Relaxed crystal structures

Nb2Ni3Ge (P63/mmc), relaxed in revTPSS:
{"group": "P6_3/mmc", "cell": {"a": 4.842, "c": 7.732}, "sites": [["Nb", "4f", "1/3", "2/3", 0.0622], ["Ni", "6h", 0.8292, 0.6584, 0.25], ["Ge", "2a", 0, 0, 0]]}
